Relaxed structures: Ibam SiS2(010) on Pm-3m BaSnO3(110)

3 cells of SiS2(010) on 4 of BaSnO3(110), with [100] along [1-10]; the film is strained by +4.5% and −0.5% in the plane and −3.3% along its normal. The learned potential PET-MAD placed the film on the substrate, for up to three pairs of terminations. DFT then relaxed up to 6 Å on each side of the interface, with the rest of the substrate held and the rest of the film rigid, and the same atoms of each slab alone.

The interface (28 Ba, 84 O, 48 S, 24 Si and 28 Sn atoms), relaxed in r2SCAN+rVV10:
212
Lattice="0 5.8312 0 -16.4931 0 0 0 0 51.84" pbc="T T F"
O -14.431 4.471 6.796
O -10.307 4.471 6.796
O -6.184 4.471 6.796
O -2.061 4.471 6.796
Ba -12.369 5.684 7.805
Ba -8.245 5.684 7.805
Ba -4.122 5.684 7.805
Ba 0.001 5.684 7.805
O -12.369 2.621 7.948
O -8.245 2.621 7.948
O -4.122 2.621 7.948
O 0.001 2.621 7.948
Sn -14.43 2.974 8.046
Sn -10.307 2.974 8.046
Sn -6.183 2.974 8.046
Sn -2.06 2.974 8.046
O -14.431 1.304 9.244
O -10.308 1.304 9.244
O -6.185 1.304 9.244
O -2.061 1.304 9.244
O -14.435 4.23 9.617
O -10.312 4.23 9.617
O -6.188 4.23 9.617
O -2.065 4.23 9.617
O -12.37 0.017 10.876
O -8.247 0.017 10.876
O -4.124 0.017 10.876
O -0.001 0.017 10.876
Ba -12.372 2.889 10.926
Ba -8.249 2.889 10.926
Ba -4.126 2.889 10.926
Ba -0.003 2.889 10.926
Sn -14.432 5.826 10.88
Sn -10.309 5.826 10.88
Sn -6.185 5.826 10.88
Sn -2.062 5.826 10.88
O -14.431 1.458 12.348
O -10.308 1.458 12.348
O -6.185 1.458 12.348
O -2.062 1.458 12.348
O -14.431 4.373 12.348
O -10.308 4.373 12.348
O -6.185 4.373 12.348
O -2.062 4.373 12.348
Ba -12.37 0 13.806
Ba -8.246 0 13.806
Ba -4.123 0 13.806
Ba 0 0 13.806
Sn -14.431 2.916 13.806
O -12.37 2.916 13.806
Sn -10.308 2.916 13.806
O -8.246 2.916 13.806
Sn -6.185 2.916 13.806
O -4.123 2.916 13.806
Sn -2.062 2.916 13.806
O 0 2.916 13.806
O -14.431 1.458 15.264
O -10.308 1.458 15.264
O -6.185 1.458 15.264
O -2.062 1.458 15.264
O -14.431 4.373 15.264
O -10.308 4.373 15.264
O -6.185 4.373 15.264
O -2.062 4.373 15.264
Sn -14.431 0 16.722
O -12.37 0 16.722
Sn -10.308 0 16.722
O -8.246 0 16.722
Sn -6.185 0 16.722
O -4.123 0 16.722
Sn -2.062 0 16.722
O 0 0 16.722
Ba -12.37 2.916 16.722
Ba -8.246 2.916 16.722
Ba -4.123 2.916 16.722
Ba 0 2.916 16.722
O -14.431 1.458 18.18
O -10.308 1.458 18.18
O -6.185 1.458 18.18
O -2.062 1.458 18.18
O -14.431 4.373 18.18
O -10.308 4.373 18.18
O -6.185 4.373 18.18
O -2.062 4.373 18.18
Ba -12.37 0 19.637
Ba -8.246 0 19.637
Ba -4.123 0 19.637
Ba 0 0 19.637
Sn -14.431 2.916 19.637
O -12.37 2.916 19.637
Sn -10.308 2.916 19.637
O -8.246 2.916 19.637
Sn -6.185 2.916 19.637
O -4.123 2.916 19.637
Sn -2.062 2.916 19.637
O 0 2.916 19.637
O -14.431 1.458 21.095
O -10.308 1.458 21.095
O -6.185 1.458 21.095
O -2.062 1.458 21.095
O -14.431 4.373 21.095
O -10.308 4.373 21.095
O -6.185 4.373 21.095
O -2.062 4.373 21.095
O -8.245 0.027 22.55
O -4.127 0.015 22.547
Ba -12.357 2.891 22.526
Ba -8.242 2.893 22.524
Ba -4.136 2.892 22.528
Ba -0.004 2.891 22.516
O -12.366 0.011 22.553
Sn -10.307 0.001 22.567
Sn -6.185 0.002 22.569
O -0.001 0.018 22.57
Sn -14.427 5.822 22.562
Sn -2.067 5.825 22.564
O -14.427 4.243 23.837
O -10.289 4.245 23.827
O -6.195 4.248 23.831
O -2.074 4.243 23.831
O -14.406 1.28 24.194
O -10.304 1.327 24.184
O -6.181 1.34 24.182
O -2.093 1.294 24.19
O -0.003 2.636 25.363
O -12.361 2.676 25.436
Sn -14.432 2.938 25.367
Sn -10.306 2.987 25.398
Sn -6.186 2.994 25.411
Sn -2.061 2.956 25.375
O -8.245 2.66 25.502
O -4.128 2.677 25.477
Ba -16.487 5.678 25.64
Ba -8.245 5.726 25.609
Ba -12.38 5.697 25.675
Ba -4.119 5.71 25.659
O -10.318 4.485 26.639
O -6.185 4.509 26.635
O -14.464 4.34 26.69
O -2.018 4.394 26.668
S -5.802 2.304 28.736
S -11.208 2.389 28.732
S -0.302 2.513 28.731
S -2.995 0.09 28.928
S -14.034 0.212 28.854
S -8.532 5.777 28.979
Si -15.39 1.454 29.942
Si -7.142 1.208 29.991
Si -9.896 1.252 29.98
Si -4.397 1.288 29.988
Si -12.644 1.389 29.958
Si -1.649 1.395 29.959
S -8.505 2.467 31.044
S -3.06 2.588 31.027
S -13.993 2.671 31.002
S -0.243 0.305 31.136
S -11.332 0.214 31.164
S -5.738 0.154 31.196
S -11.27 3.115 33.473
S -5.773 3.115 33.473
S -0.275 3.115 33.473
S -14.018 5.494 33.476
S -8.521 5.494 33.476
S -3.023 5.494 33.476
Si -15.392 4.301 34.584
Si -12.642 4.305 34.584
Si -9.894 4.301 34.584
Si -7.145 4.305 34.584
Si -4.397 4.301 34.584
Si -1.647 4.305 34.584
S -14.016 3.112 35.692
S -8.518 3.112 35.692
S -3.02 3.112 35.692
S -11.266 5.488 35.698
S -5.768 5.488 35.698
S -0.271 5.488 35.698
S -14.019 0.2 38.064
S -8.522 0.2 38.064
S -3.024 0.2 38.064
S -11.27 2.578 38.067
S -5.772 2.578 38.067
S -0.274 2.578 38.067
Si -15.391 1.39 39.176
Si -12.643 1.385 39.175
Si -9.893 1.39 39.176
Si -7.145 1.385 39.175
Si -4.396 1.39 39.176
Si -1.648 1.385 39.175
S -11.267 0.196 40.284
S -5.769 0.196 40.284
S -0.271 0.196 40.284
S -14.015 2.573 40.289
S -8.517 2.573 40.289
S -3.02 2.573 40.289
S -11.269 3.129 42.724
S -5.772 3.129 42.724
S -0.274 3.129 42.724
S -14.018 5.473 42.726
S -8.521 5.473 42.726
S -3.023 5.473 42.726
Si -15.393 4.3 43.855
Si -12.643 4.3 43.853
Si -9.895 4.3 43.855
Si -7.145 4.3 43.853
Si -4.398 4.3 43.855
Si -1.647 4.3 43.853
S -14.017 3.135 44.994
S -8.519 3.135 44.994
S -3.021 3.135 44.994
S -11.27 5.459 44.998
S -5.772 5.459 44.998
S -0.275 5.459 44.998

The strained slab of Ibam SiS2(010) alone (48 S and 24 Si atoms), relaxed in r2SCAN+rVV10:
72
Lattice="0 5.8312 0 -16.4931 0 0 0 0 30.24" pbc="T T F"
S -14.018 0.22 7.001
S -8.52 0.221 7.001
S -3.022 0.221 7.001
S -11.269 2.542 7.001
S -5.772 2.543 7.001
S -0.273 2.541 7.001
Si -15.393 1.381 8.142
Si -12.643 1.382 8.143
Si -9.895 1.382 8.143
Si -7.146 1.383 8.144
Si -4.397 1.382 8.142
Si -1.648 1.382 8.143
S -11.269 0.21 9.272
S -5.77 0.21 9.273
S -0.273 0.209 9.273
S -14.019 2.553 9.273
S -8.521 2.554 9.273
S -3.022 2.553 9.274
S -11.269 3.108 11.714
S -5.771 3.108 11.714
S -0.274 3.108 11.714
S -14.017 5.486 11.717
S -8.519 5.486 11.717
S -3.021 5.486 11.717
Si -15.39 4.293 12.825
Si -12.641 4.297 12.826
Si -9.893 4.293 12.825
Si -7.143 4.297 12.826
Si -4.395 4.293 12.825
Si -1.645 4.297 12.826
S -14.014 3.104 13.934
S -8.516 3.104 13.934
S -3.019 3.104 13.934
S -11.265 5.48 13.939
S -5.767 5.48 13.939
S -0.269 5.48 13.939
S -14.018 0.192 16.306
S -8.52 0.192 16.306
S -3.022 0.192 16.306
S -11.268 2.57 16.309
S -5.77 2.57 16.309
S -0.273 2.57 16.309
Si -15.39 1.382 17.417
Si -12.642 1.377 17.417
Si -9.892 1.382 17.417
Si -7.144 1.377 17.417
Si -4.394 1.382 17.417
Si -1.646 1.377 17.417
S -11.265 0.189 18.525
S -5.767 0.189 18.525
S -0.27 0.189 18.525
S -14.014 2.565 18.531
S -8.516 2.565 18.531
S -3.018 2.565 18.531
S -11.268 3.121 20.965
S -5.77 3.121 20.965
S -0.273 3.121 20.965
S -14.017 5.466 20.968
S -8.519 5.466 20.968
S -3.021 5.466 20.968
Si -15.392 4.292 22.096
Si -12.641 4.292 22.095
Si -9.894 4.292 22.096
Si -7.144 4.292 22.095
Si -4.396 4.292 22.096
Si -1.646 4.292 22.095
S -14.015 3.128 23.235
S -8.517 3.128 23.235
S -3.02 3.128 23.235
S -11.268 5.451 23.239
S -5.771 5.451 23.239
S -0.273 5.451 23.239
